Relaxed structures: Fm-3m Pt(111) on P63/mmc Os(0001)

1 cell of Pt(111) on 1 of Os(0001), with [01-1] along [11-20]; the film is strained by −1.9% and −1.9% in the plane and +2.8% along its normal. The learned potential PET-MAD placed the film on the substrate, for up to three pairs of terminations. DFT then relaxed up to 6 Å on each side of the interface, with the rest of the substrate held and the rest of the film rigid, and the same atoms of each slab alone.

The interface (Os6Pt6), relaxed in r2SCAN+rVV10:
12
Lattice="2.7285 0 0 -1.3642 2.3629 0 0 0 38.4" pbc="T T F"
Os 0.004 1.578 6.898
Os 1.367 0.789 8.985
Os 0 1.576 11.166
Os 1.351 0.796 13.343
Os -0.003 1.577 15.489
Os 1.356 0.793 17.584
Pt -0.02 1.587 19.82
Pt -1.354 2.352 22.156
Pt 1.362 0.78 24.492
Pt -0.042 1.589 26.808
Pt 2.688 0.013 29.126
Pt 1.32 0.802 31.484

The strained slab of Fm-3m Pt(111) alone (Pt6), relaxed in r2SCAN+rVV10:
6
Lattice="2.7285 0 0 -1.3642 2.3629 0 0 0 25.6" pbc="T T F"
Pt -0.352 1.269 6.978
Pt 1.181 2.144 9.329
Pt 1.34 0.688 11.657
Pt 0.054 1.526 13.97
Pt -1.308 2.313 16.288
Pt 1.417 0.739 18.646
